Relaxed structures: P42/mnm RuO2(110) on Fd-3m NdMg2(100)

2 cells of RuO2(110) on 1 of NdMg2(100), with [1-10] along [011]; the film is strained by −1.6% and −3.2% in the plane and +1.0% along its normal. The learned potential PET-MAD placed the film on the substrate, for up to three pairs of terminations. DFT then relaxed up to 6 Å on each side of the interface, with the rest of the substrate held and the rest of the film rigid, and the same atoms of each slab alone.

The interface (12 Mg, 6 Nd, 32 O and 16 Ru atoms), relaxed in r2SCAN+rVV10:
66
Lattice="6.1185 0 0 0 6.1185 0 0 0 38.4" pbc="T T F"
Mg 1.532 3.057 7.014
Mg 4.578 3.06 7.013
Nd 3.049 6.113 8.052
Mg 6.113 1.512 9.094
Mg 6.116 4.606 9.095
Nd 3.053 3.063 10.066
Mg 1.532 0.002 11.267
Mg 4.586 6.116 11.272
Nd 0 3.059 12.375
Mg 3.059 1.53 13.457
Mg 3.059 4.589 13.457
Nd 0 6.103 14.514
Mg 1.51 3.053 15.548
Mg 4.612 3.053 15.548
Nd 3.063 6.102 17.281
Mg 0.004 1.525 17.696
Mg 0.004 4.606 17.82
Nd 3.063 3.109 18.575
O 1.617 5.05 18.872
O 4.509 5.05 18.872
O 0.004 1.151 19.622
O 3.063 1.032 19.886
Ru 3.063 5.279 20.51
Ru 0.004 5.354 20.519
Ru 1.395 2.155 20.687
Ru 4.732 2.155 20.688
O 0.004 3.49 20.731
O 3.063 3.308 20.863
O 1.554 5.435 21.746
O 4.574 5.436 21.746
O 1.552 2.211 22.595
O 4.575 2.211 22.595
O 0.005 4.142 23.704
O 3.064 4.153 23.727
Ru 1.534 5.334 23.729
Ru 4.593 5.334 23.729
O 0.004 0.385 23.767
O 3.064 0.398 23.775
Ru 0.004 2.25 23.789
Ru 3.063 2.283 23.795
O 1.534 2.267 25.018
O 4.593 2.267 25.018
O 1.535 5.322 25.703
O 4.594 5.322 25.703
Ru 0.004 5.321 26.938
Ru 3.064 5.321 26.938
O 0.006 1.084 26.959
O 3.065 1.084 26.959
Ru 1.535 2.263 26.981
Ru 4.594 2.263 26.981
O 0.006 3.441 26.963
O 3.065 3.441 26.963
O 1.534 5.323 28.167
O 4.593 5.323 28.167
O 1.532 2.26 28.928
O 4.591 2.26 28.928
Ru 1.529 5.319 30.045
Ru 4.589 5.319 30.045
O 0.001 0.373 30.19
O 3.06 0.373 30.19
Ru 0.003 2.26 30.232
Ru 3.062 2.26 30.232
O 0 4.148 30.189
O 3.059 4.148 30.189
O 1.532 2.258 31.365
O 4.592 2.258 31.365

The strained slab of P42/mnm RuO2(110) alone (32 O and 16 Ru atoms), relaxed in r2SCAN+rVV10:
48
Lattice="6.1185 0 0 0 6.1185 0 0 0 25.6" pbc="T T F"
O 1.542 5.223 6.787
O 4.601 5.223 6.787
Ru 0.012 5.223 7.899
Ru 3.071 5.223 7.899
O 0.013 0.996 7.984
O 3.072 0.996 7.985
O 0.013 3.333 7.988
O 3.072 3.333 7.988
Ru 1.542 2.164 8.137
Ru 4.601 2.164 8.137
O 1.542 5.224 9.227
O 4.601 5.224 9.227
O 1.542 2.161 9.999
O 4.601 2.161 9.999
O 0.012 0.285 11.188
O 3.071 0.285 11.188
Ru 0.012 2.162 11.235
Ru 3.071 2.162 11.235
O 0.012 4.04 11.184
O 3.071 4.04 11.184
Ru 1.542 5.221 11.162
Ru 4.601 5.221 11.162
O 1.542 2.163 12.457
O 4.601 2.163 12.457
O 1.543 5.217 13.142
O 4.602 5.217 13.142
O 0.013 0.979 14.398
O 3.073 0.979 14.398
Ru 1.543 2.158 14.42
Ru 4.602 2.158 14.42
O 0.013 3.337 14.402
O 3.073 3.337 14.402
Ru 0.012 5.217 14.377
Ru 3.071 5.217 14.377
O 1.542 5.219 15.606
O 4.601 5.219 15.606
O 1.54 2.156 16.367
O 4.599 2.156 16.367
Ru 1.537 5.215 17.484
Ru 4.596 5.215 17.484
O 0.009 0.269 17.629
O 3.068 0.269 17.629
O 0.007 4.043 17.628
O 3.067 4.043 17.628
Ru 0.01 2.155 17.671
Ru 3.07 2.155 17.671
O 1.54 2.154 18.804
O 4.599 2.154 18.804

The interface (12 Mg, 6 Nd, 32 O and 16 Ru atoms), relaxed in r2SCAN+rVV10:
66
Lattice="6.1185 0 0 0 6.1185 0 0 0 38.4" pbc="T T F"
Nd 0.006 6.113 7.067
Mg 1.542 3.056 7.837
Mg 4.567 3.055 7.839
Nd 3.058 6.112 8.91
Mg 0.001 1.525 10.051
Mg 0.004 4.592 10.054
Nd 3.056 3.062 11.138
Mg 1.53 0 12.236
Mg 4.589 0 12.236
Nd 0 3.059 13.317
Mg 2.987 1.595 14.421
Mg 3.098 4.521 14.412
Nd 0.006 6.078 15.862
Mg 4.803 2.918 16.481
Mg 1.875 4.025 17.488
O 5.142 1.221 17.625
O 5.931 4.061 17.557
O 1.528 5.955 17.553
Nd 3.004 1.068 18.707
Mg 5.987 5.679 18.848
Mg 5.93 2.674 19.054
O 0.484 0.998 20.165
O 0.489 4.303 20.278
Ru 2.065 3.131 20.777
Ru 4.125 4.336 20.837
Ru 1.854 5.599 20.926
O 2.901 1.275 21.036
Ru 4.829 1.326 21.098
O 4.868 5.731 22.023
O 4.796 2.927 22.061
O 1.608 2.881 22.693
O 1.614 5.935 22.787
O 3.548 1.324 23.967
O 5.901 1.332 24.003
Ru 1.67 1.352 23.969
Ru 4.721 2.867 24.044
Ru 1.643 4.389 24.009
O 3.519 4.393 24.009
Ru 4.726 5.907 24.017
O 5.907 4.388 24.07
O 1.651 2.868 25.261
O 1.651 5.927 25.261
O 4.706 2.869 25.945
O 4.706 5.928 25.945
O 0.468 1.34 27.201
O 2.825 1.34 27.205
Ru 4.705 1.339 27.18
Ru 1.647 2.869 27.223
O 0.468 4.399 27.201
O 2.825 4.399 27.205
Ru 4.705 4.398 27.18
Ru 1.647 5.928 27.223
O 4.707 2.868 28.41
O 4.707 5.927 28.41
O 1.644 2.866 29.17
O 1.644 5.925 29.17
Ru 4.704 2.863 30.288
Ru 4.704 5.923 30.288
O 3.532 1.334 30.431
O 5.876 1.335 30.433
O 3.532 4.393 30.431
O 5.876 4.394 30.433
Ru 1.644 1.337 30.474
Ru 1.644 4.396 30.474
O 1.642 2.866 31.607
O 1.642 5.926 31.607

The interface (12 Mg, 6 Nd, 32 O and 16 Ru atoms), relaxed in r2SCAN+rVV10:
66
Lattice="6.1185 0 0 0 6.1185 0 0 0 38.4" pbc="T T F"
Mg 1.835 3.052 6.687
Nd 3.087 6.111 7.696
Mg 0.002 1.533 8.624
Mg 0.003 4.58 8.624
Nd 3.023 3.06 9.708
Mg 1.531 0 10.833
Mg 4.593 6.117 10.833
Nd 6.115 3.058 11.951
Mg 3.059 1.53 13.017
Mg 3.059 4.589 13.017
Nd 6.078 6.1 14.137
Mg 1.472 3.077 15.279
Mg 4.588 3.082 15.317
Nd 3.066 0.04 15.899
Mg 6.053 1.129 17.418
Mg 5.928 4.377 18.142
Nd 2.913 2.539 18.528
Mg 2.841 5.542 19.015
O 1.371 4.105 19.363
O 4.387 4.117 19.389
O 5.939 2.17 20.805
Ru 1.312 0.966 20.869
Ru 4.453 0.959 20.884
O 2.884 2.136 20.876
O 5.944 5.886 20.916
Ru 5.941 4.027 20.991
O 2.88 5.89 20.997
Ru 2.878 4.003 21.131
O 1.322 4.008 22.249
O 4.44 4.008 22.247
O 1.362 1.06 22.888
O 4.394 1.066 22.887
Ru 2.877 1.058 24.121
Ru 5.938 1.053 24.131
O 2.878 5.295 24.131
O 5.939 5.3 24.141
O 2.88 2.926 24.177
O 5.938 2.919 24.194
Ru 1.345 4.107 24.186
Ru 4.414 4.108 24.184
O 1.348 1.051 25.408
O 4.408 1.051 25.408
O 1.349 4.105 26.093
O 4.409 4.105 26.093
Ru 2.878 4.105 27.328
Ru 5.938 4.105 27.328
O 2.88 5.985 27.349
O 5.939 5.985 27.349
Ru 1.349 1.046 27.371
Ru 4.409 1.046 27.371
O 2.88 2.225 27.353
O 5.939 2.225 27.353
O 1.349 4.107 28.557
O 4.408 4.107 28.557
O 1.346 1.043 29.318
O 4.406 1.043 29.318
Ru 1.344 4.103 30.435
Ru 4.403 4.103 30.435
Ru 2.877 1.043 30.622
Ru 5.936 1.043 30.622
O 2.873 2.931 30.578
O 5.933 2.931 30.578
O 2.875 5.275 30.58
O 5.934 5.275 30.58
O 1.347 1.041 31.755
O 4.406 1.041 31.755
